Relaxed structures: Pnma PdSi(011) on P6322 CaTa4O11(11-22)

4 cells of PdSi(011) on 1 of CaTa4O11(11-22), with [100] along [1-100]; the film is strained by −2.2% and −4.1% in the plane and +3.6% along its normal. The learned potential PET-MAD placed the film on the substrate, for up to three pairs of terminations. DFT then relaxed up to 6 Å on each side of the interface, with the rest of the substrate held and the rest of the film rigid, and the same atoms of each slab alone.

The interface (14 Ca, 154 O, 64 Pd, 64 Si and 56 Ta atoms), relaxed in r2SCAN+rVV10:
352
Lattice="10.7429 0 0 0 13.7536 0 0 0 46.08" pbc="T T F"
O 1.563 4.003 6.992
O 1.514 1.147 7.435
O 7.488 13.227 7.633
O 8.951 1.862 7.789
O 0.779 8.332 7.94
O 5.289 10.665 7.933
O 3.317 12.797 8.099
O 5.237 1.198 8.227
O 8.716 7.942 8.33
O 3.044 5.992 8.435
Ta 7.133 1.015 8.475
Ta 10.694 1.396 8.526
Ta 3.143 0.972 8.568
Ta 1.81 4.444 8.646
O 0.236 5.648 8.846
O 5.5 7.566 8.855
Ta 3.938 11.216 8.979
Ca 7.163 11.403 8.952
O 3.029 2.813 9.082
Ta 10.613 7.542 9.183
O 0.252 3.021 9.303
Ca 9.102 4.248 9.286
Ta 3.602 7.457 9.436
O 3.314 9.372 9.406
Ta 7.291 7.688 9.557
O 9.625 0.235 9.653
O 1.418 0.522 9.749
O 7.376 2.628 9.803
O 8.823 6.448 10.142
O 7.073 13.732 10.146
O 5.206 11.909 10.198
O 7.433 9.35 10.347
O 3.692 0.473 10.417
O 1.732 7.445 10.407
O 10.27 9.016 10.543
O 2.423 11.661 10.493
O 2.087 4.655 10.892
O 8.626 11.557 10.859
O 6.674 6.672 11.126
O 4.086 6.762 11.082
Ta 8.94 13.416 11.328
Ta 5.403 13.543 11.333
Ta 2.036 13.319 11.364
O 8.461 4.3 11.479
Ca 1.742 9.631 11.607
Ta 7.159 2.884 11.715
Ca 3.486 2.966 11.698
O 5.657 4.16 11.718
Ta 8.971 9.79 11.73
O 5.589 1.612 11.82
O 0.057 13.179 11.792
O 10.697 6.295 11.887
O 8.435 1.371 12.089
Ta 1.844 6.108 12.066
Ta 8.815 6.131 12.136
Ta 5.379 5.966 12.439
O 6.67 12.845 12.522
O 4.002 12.895 12.484
O 2.101 1.136 12.588
O 8.651 8.038 12.58
O 10.455 10.492 12.746
O 3.573 5.256 12.945
O 1.796 12.104 12.982
O 2.318 7.756 13.115
O 7.69 10.309 13.173
O 7.162 5.976 13.337
O 8.952 12.853 13.337
O 5.079 7.572 13.479
O 3.346 10.081 13.625
O 7.397 3.165 13.702
O 1.33 5.248 13.829
O 9.413 5.248 13.829
Ta 0 12.079 13.921
Ta 3.439 11.968 14.14
Ta 7.303 11.968 14.14
O 3.053 2.936 14.155
O 0.293 0.16 14.538
Ta 1.79 1.456 14.528
Ca 8.952 1.456 14.528
O 0.293 2.753 14.518
O 5.371 4.888 14.541
Ta 3.581 8.333 14.528
Ca 7.162 8.333 14.528
O 5.371 11.778 14.515
Ta 3.439 4.699 14.916
Ta 7.303 4.699 14.916
O 3.053 13.73 14.901
Ta 0 4.588 15.135
O 1.33 11.419 15.227
O 9.413 11.419 15.227
O 3.346 6.586 15.431
O 7.397 13.501 15.354
O 5.079 9.095 15.577
O 8.952 3.814 15.719
O 7.162 10.691 15.719
O 7.69 6.357 15.883
O 2.318 8.911 15.941
O 1.79 4.577 16.105
O 3.581 11.454 16.105
O 10.45 6.174 16.247
O 8.717 8.682 16.393
O 2.026 1.767 16.47
O 4.041 3.849 16.597
O 6.702 3.849 16.597
Ta 5.371 10.68 16.689
O 8.425 1.538 16.923
Ta 1.932 10.569 16.908
Ta 8.811 10.569 16.908
Ca 3.581 0.058 17.296
Ta 7.162 0.058 17.296
O 5.664 1.354 17.286
O 0 3.49 17.309
Ca 1.79 6.935 17.296
Ta 8.952 6.935 17.296
O 0 10.38 17.283
O 5.664 12.515 17.306
Ta 1.932 3.3 17.684
Ta 8.811 3.3 17.684
O 8.425 12.332 17.669
Ta 5.371 3.189 17.903
O 4.041 10.02 17.994
O 6.702 10.02 17.994
O 2.026 12.103 18.122
O 8.717 5.187 18.198
O 10.45 7.696 18.345
O 3.581 2.415 18.487
O 1.79 9.292 18.487
O 2.318 4.959 18.651
O 7.69 7.512 18.709
O 7.162 3.179 18.873
O 8.952 10.056 18.873
O 5.079 4.775 19.015
O 7.397 0.368 19.238
O 3.346 7.284 19.161
O 1.33 2.451 19.365
O 9.413 2.451 19.365
Ta 0 9.281 19.457
O 3.053 0.139 19.691
Ta 3.439 9.171 19.676
Ta 7.303 9.171 19.676
O 5.371 2.091 20.077
Ta 3.581 5.536 20.064
Ca 7.162 5.536 20.064
O 5.371 8.981 20.051
O 0.293 11.117 20.074
Ta 1.79 12.413 20.064
Ca 8.952 12.413 20.064
O 0.293 13.709 20.054
O 3.053 10.933 20.437
Ta 3.439 1.902 20.452
Ta 7.303 1.902 20.452
Ta 0 1.791 20.671
O 1.33 8.622 20.762
O 9.413 8.622 20.762
O 7.397 10.704 20.89
O 3.346 3.789 20.966
O 5.079 6.298 21.113
O 8.952 1.017 21.255
O 7.162 7.894 21.255
O 2.295 6.113 21.437
O 7.677 3.549 21.462
O 1.802 1.83 21.628
O 3.592 8.623 21.638
O 10.383 3.418 21.768
O 2.192 12.77 21.946
O 8.624 5.866 22.026
O 6.656 1.061 22.107
O 4.026 1.092 22.192
Ta 5.379 7.869 22.251
Ta 1.907 7.754 22.431
O 8.379 12.521 22.443
Ta 8.841 7.743 22.495
Ca 1.726 4.177 22.69
O 10.734 7.67 22.74
O 0.011 0.824 22.751
O 5.646 9.742 22.82
Ca 3.565 10.953 22.835
Ta 7.162 10.986 22.836
Ta 8.96 4.13 22.879
O 5.594 12.319 22.86
Ta 2.027 0.502 23.163
Ta 8.871 0.484 23.227
O 8.401 9.518 23.178
Ta 5.415 0.357 23.413
O 4.051 7.201 23.572
O 6.741 7.357 23.641
O 2.166 9.243 23.653
O 8.67 2.391 23.761
O 10.479 4.878 23.873
O 1.791 6.439 23.963
O 2.166 2.248 24.213
O 3.551 4.459 24.204
O 1.183 13.098 24.299
O 3.662 13.614 24.291
O 7.144 0.328 24.398
O 7.727 4.767 24.536
O 9.029 7.143 24.549
O 0.23 10.693 24.52
O 5.243 2.129 24.617
O 7.402 11.319 24.755
O 9.453 13.313 24.852
Ta 3.496 6.134 25.133
Ta 0.198 6.23 25.229
Ta 3.641 2.763 25.279
Ta 7.253 6.435 25.333
O 3.122 11.083 25.306
Ca 9.146 9.485 25.361
Ta 1.748 9.57 25.531
Ca 7.307 2.757 25.622
O 5.364 6.296 25.639
O 0.409 8.128 25.651
Ta 0.217 12.21 25.664
Ta 7.466 12.821 26.001
O 5.562 12.957 26.03
O 1.841 5.727 26.189
O 3.014 8.154 26.288
Ta 3.568 12.716 26.281
O 9.984 5.164 26.475
O 8.074 0.897 26.596
O 3.307 1.332 26.599
O 4.053 4.112 26.616
O 9.187 11.637 26.605
O 1.645 13.053 26.658
O 0.875 10.624 26.805
Si 8.173 7.952 27.704
Si 9.34 4.646 27.943
Si 3.113 7.996 28.009
Si 8.448 1.013 28.207
Si 3.119 1.207 28.287
Si 3.887 4.425 28.269
Pd 7.339 5.81 28.296
Si 4.006 11.274 28.266
Si 9.152 11.397 28.294
Pd 2.059 5.919 28.82
Pd 10.197 2.488 28.871
Pd 10.043 9.266 28.906
Pd 7.566 3.107 28.992
Pd 7.386 12.721 28.963
Pd 2.103 12.796 28.956
Pd 4.699 6.484 29.121
Pd 4.822 9.216 29.112
Pd 7.447 9.917 29.141
Pd 4.87 2.455 29.235
Pd 2.175 9.943 29.239
Pd 4.712 13.435 29.236
Pd 2.164 3.129 29.31
Pd 9.962 6.551 29.258
Pd 10.08 13.399 29.326
Si 6.638 7.728 29.779
Si 0.306 4.536 29.912
Si 5.885 4.563 29.926
Si 1.086 7.905 29.894
Si 6.603 1.043 29.985
Si 1.109 1.071 29.977
Si 0.343 11.296 29.971
Si 5.701 11.332 30.035
Si 2.973 6.387 31.018
Si 8.312 6.382 30.99
Si 9.186 2.956 31.051
Si 9.154 9.783 31.074
Si 2.997 13.23 31.116
Si 3.776 9.816 31.162
Si 8.367 13.268 31.162
Si 3.796 2.976 31.252
Pd 4.788 0.885 31.928
Pd 10.165 0.902 31.944
Pd 7.397 4.329 31.886
Pd 1.994 4.357 31.944
Pd 4.773 7.761 31.878
Pd 10.136 7.754 31.925
Pd 7.385 11.186 31.91
Pd 1.999 11.179 31.976
Pd 4.714 4.978 32.238
Pd 10.063 4.95 32.237
Pd 2.075 8.361 32.233
Pd 10.074 11.805 32.248
Pd 2.082 1.512 32.262
Pd 7.476 1.518 32.288
Pd 7.462 8.366 32.261
Pd 4.704 11.814 32.3
Si 0.291 2.91 33.127
Si 5.693 2.916 33.136
Si 1.1 6.331 33.134
Si 6.499 6.325 33.125
Si 0.289 9.739 33.122
Si 5.696 9.737 33.131
Si 1.107 13.201 33.133
Si 6.489 13.206 33.139
Si 3.816 1.28 34.163
Si 9.187 1.28 34.163
Si 2.976 4.717 34.163
Si 8.347 4.717 34.163
Si 3.816 8.157 34.163
Si 9.187 8.157 34.163
Si 2.976 11.593 34.163
Si 8.347 11.593 34.163
Pd 2.026 2.652 34.988
Pd 7.397 2.652 34.988
Pd 4.766 6.091 34.987
Pd 10.137 6.091 34.987
Pd 2.026 9.529 34.988
Pd 7.397 9.529 34.988
Pd 4.766 12.968 34.987
Pd 10.137 12.968 34.987
Pd 4.702 3.278 35.365
Pd 10.073 3.278 35.365
Pd 2.091 6.716 35.364
Pd 7.462 6.716 35.364
Pd 4.702 10.155 35.365
Pd 10.073 10.155 35.365
Pd 2.091 13.593 35.364
Pd 7.462 13.593 35.364
Si 0.302 1.209 36.202
Si 5.674 1.209 36.202
Si 1.116 4.648 36.198
Si 6.488 4.648 36.198
Si 0.302 8.086 36.202
Si 5.674 8.086 36.202
Si 1.116 11.525 36.198
Si 6.488 11.525 36.198
Si 2.99 3.131 37.287
Si 8.361 3.131 37.287
Si 3.804 6.574 37.286
Si 9.175 6.574 37.286
Si 2.99 10.008 37.287
Si 8.361 10.008 37.287
Si 3.804 13.451 37.286
Si 9.175 13.451 37.286
Pd 1.991 1.079 38.012
Pd 7.362 1.079 38.012
Pd 4.8 4.517 38.013
Pd 10.171 4.517 38.013
Pd 1.991 7.956 38.012
Pd 7.362 7.956 38.012
Pd 4.8 11.394 38.013
Pd 10.171 11.394 38.013
Pd 4.729 1.755 38.331
Pd 10.1 1.755 38.331
Pd 2.066 5.191 38.321
Pd 7.437 5.191 38.321
Pd 4.729 8.632 38.331
Pd 10.1 8.632 38.331
Pd 2.066 12.068 38.321
Pd 7.437 12.068 38.321
Si 1.204 3.099 39.129
Si 6.575 3.099 39.129
Si 0.222 6.534 39.125
Si 5.594 6.534 39.125
Si 1.204 9.975 39.129
Si 6.575 9.975 39.129
Si 0.222 13.41 39.125
Si 5.594 13.41 39.125

The slab of P6322 CaTa4O11(11-22) alone (14 Ca, 154 O and 56 Ta atoms), relaxed in r2SCAN+rVV10:
224
Lattice="10.7429 0 0 0 13.7536 0 0 0 33.6" pbc="T T F"
O 1.563 4.003 6.722
O 1.514 1.147 7.166
O 7.488 13.227 7.363
O 8.951 1.862 7.519
O 0.779 8.332 7.671
O 5.289 10.665 7.664
O 3.317 12.797 7.83
O 5.237 1.198 7.957
O 8.716 7.942 8.06
Ta 7.133 1.015 8.205
O 3.044 5.992 8.165
Ta 3.143 0.972 8.299
Ta 10.694 1.396 8.256
Ta 1.81 4.444 8.376
O 0.236 5.648 8.576
O 5.5 7.566 8.586
Ta 3.938 11.216 8.71
Ca 7.163 11.403 8.683
O 3.029 2.813 8.812
Ta 10.613 7.542 8.914
O 0.252 3.021 9.033
Ca 9.102 4.248 9.017
O 3.314 9.372 9.137
Ta 3.602 7.457 9.167
Ta 7.291 7.688 9.288
O 9.625 0.235 9.383
O 1.418 0.522 9.48
O 7.376 2.628 9.534
O 8.823 6.448 9.873
O 5.206 11.909 9.929
O 7.073 13.732 9.877
O 3.692 0.473 10.148
O 1.732 7.445 10.137
O 7.433 9.35 10.078
O 2.423 11.661 10.224
O 10.27 9.016 10.273
O 2.087 4.655 10.623
O 8.626 11.557 10.59
O 4.086 6.762 10.813
O 6.674 6.672 10.856
Ta 2.036 13.319 11.095
Ta 8.94 13.416 11.058
Ta 5.403 13.543 11.063
O 8.461 4.3 11.21
Ca 1.742 9.631 11.338
Ta 7.159 2.884 11.445
Ca 3.486 2.966 11.429
O 5.657 4.16 11.449
Ta 8.971 9.79 11.461
O 0.057 13.179 11.522
O 5.589 1.612 11.551
O 10.697 6.295 11.617
O 8.435 1.371 11.819
Ta 1.844 6.108 11.796
Ta 8.815 6.131 11.867
Ta 5.379 5.966 12.169
O 4.002 12.895 12.215
O 2.101 1.136 12.319
O 8.651 8.038 12.31
O 6.67 12.845 12.252
O 10.455 10.492 12.476
O 3.573 5.256 12.675
O 1.796 12.104 12.712
O 2.318 7.756 12.846
O 7.69 10.309 12.903
O 7.162 5.976 13.067
O 8.952 12.853 13.067
O 5.079 7.572 13.209
O 7.397 3.165 13.433
O 3.346 10.081 13.356
O 1.33 5.248 13.56
O 9.413 5.248 13.56
Ta 0 12.079 13.651
O 3.053 2.936 13.885
Ta 3.439 11.968 13.87
Ta 7.303 11.968 13.87
O 0.293 2.753 14.249
O 5.371 11.778 14.245
O 0.293 0.16 14.268
Ta 1.79 1.456 14.258
Ca 8.952 1.456 14.258
O 5.371 4.888 14.272
Ta 3.581 8.333 14.258
Ca 7.162 8.333 14.258
Ta 3.439 4.699 14.647
Ta 7.303 4.699 14.647
O 3.053 13.73 14.632
Ta 0 4.588 14.866
O 1.33 11.419 14.957
O 9.413 11.419 14.957
O 7.397 13.501 15.084
O 3.346 6.586 15.161
O 5.079 9.095 15.308
O 8.952 3.814 15.45
O 7.162 10.691 15.45
O 7.69 6.357 15.614
O 2.318 8.911 15.671
O 1.79 4.577 15.835
O 3.581 11.454 15.835
O 10.45 6.174 15.977
O 8.717 8.682 16.124
O 2.026 1.767 16.201
O 4.041 3.849 16.328
O 6.702 3.849 16.328
Ta 5.371 10.68 16.419
Ta 1.932 10.569 16.638
Ta 8.811 10.569 16.638
O 8.425 1.538 16.653
Ca 3.581 0.058 17.026
Ta 7.162 0.058 17.026
O 5.664 1.354 17.017
O 0 3.49 17.04
Ca 1.79 6.935 17.026
Ta 8.952 6.935 17.026
O 0 10.38 17.013
O 5.664 12.515 17.036
Ta 1.932 3.3 17.415
Ta 8.811 3.3 17.415
O 8.425 12.332 17.399
Ta 5.371 3.189 17.634
O 4.041 10.02 17.725
O 6.702 10.02 17.725
O 8.717 5.187 17.929
O 2.026 12.103 17.852
O 10.45 7.696 18.076
O 3.581 2.415 18.218
O 1.79 9.292 18.218
O 2.318 4.959 18.382
O 7.69 7.512 18.439
O 7.162 3.179 18.603
O 8.952 10.056 18.603
O 5.079 4.775 18.745
O 3.346 7.284 18.892
O 7.397 0.368 18.969
O 1.33 2.451 19.096
O 9.413 2.451 19.096
Ta 0 9.281 19.187
O 3.053 0.139 19.421
Ta 3.439 9.171 19.406
Ta 7.303 9.171 19.406
O 5.371 2.091 19.808
Ta 3.581 5.536 19.794
Ca 7.162 5.536 19.794
O 5.371 8.981 19.781
O 0.293 11.117 19.804
Ta 1.79 12.413 19.794
Ca 8.952 12.413 19.794
O 0.293 13.709 19.785
Ta 3.439 1.902 20.183
Ta 7.303 1.902 20.183
O 3.053 10.933 20.168
Ta 0 1.791 20.402
O 1.33 8.622 20.493
O 9.413 8.622 20.493
O 7.397 10.704 20.62
O 3.346 3.789 20.697
O 5.079 6.298 20.844
O 8.952 1.017 20.985
O 7.162 7.894 20.985
O 2.3 6.121 21.131
O 7.625 3.516 21.242
O 1.783 1.8 21.36
O 3.589 8.681 21.354
O 10.348 3.342 21.619
O 2.09 12.736 21.727
O 3.989 0.975 21.833
O 6.649 0.974 21.758
O 8.598 5.799 21.762
Ta 5.349 7.916 21.898
Ta 1.969 7.795 22.119
Ta 8.817 7.701 22.195
O 8.461 12.458 22.262
O 0.001 7.502 22.519
O 5.637 12.254 22.468
O 0.058 0.672 22.565
Ca 1.753 4.048 22.576
O 5.641 9.712 22.561
Ca 3.539 11.022 22.619
Ta 7.173 10.971 22.619
Ta 8.865 4.059 22.71
Ta 5.417 0.327 22.987
Ta 2.026 0.519 22.983
O 8.381 9.421 22.963
Ta 8.969 0.396 23.059
O 3.938 7.25 23.246
O 6.596 7.267 23.264
O 1.977 9.31 23.313
O 8.587 2.275 23.512
O 1.807 6.358 23.536
O 2.433 2.172 23.822
O 10.37 4.763 23.775
O 3.713 13.371 23.862
O 5.241 2.027 24.048
O 8.928 7.009 24.117
O 7.046 0.135 24.187
O 7.67 4.646 24.358
O 0.138 11.001 24.393
Ta 0.133 6.522 24.509
O 7.291 11.211 24.504
O 1.433 13.363 24.615
O 9.568 13.519 24.714
O 3.258 4.491 24.75
Ta 7.002 6.428 24.902
Ta 3.289 6.451 24.947
O 2.988 11.087 25.115
Ta 3.96 2.721 25.25
O 0.128 8.352 25.164
Ca 8.829 9.498 25.322
Ta 1.638 9.645 25.278
Ca 7.154 2.458 25.41
O 5.141 6.293 25.423
O 2.841 8.18 25.714
O 1.337 6.008 25.831
Ta 0.053 12.216 25.761
Ta 3.223 12.966 25.789
Ta 7.216 12.837 25.851
O 3.401 1.12 26.149
O 5.288 12.653 26.123
O 7.572 7.582 26.151
O 5.269 3.295 26.341
O 8.95 11.853 26.458
O 7.531 0.62 26.712
O 0.721 10.5 26.682
O 1.714 12.768 26.886
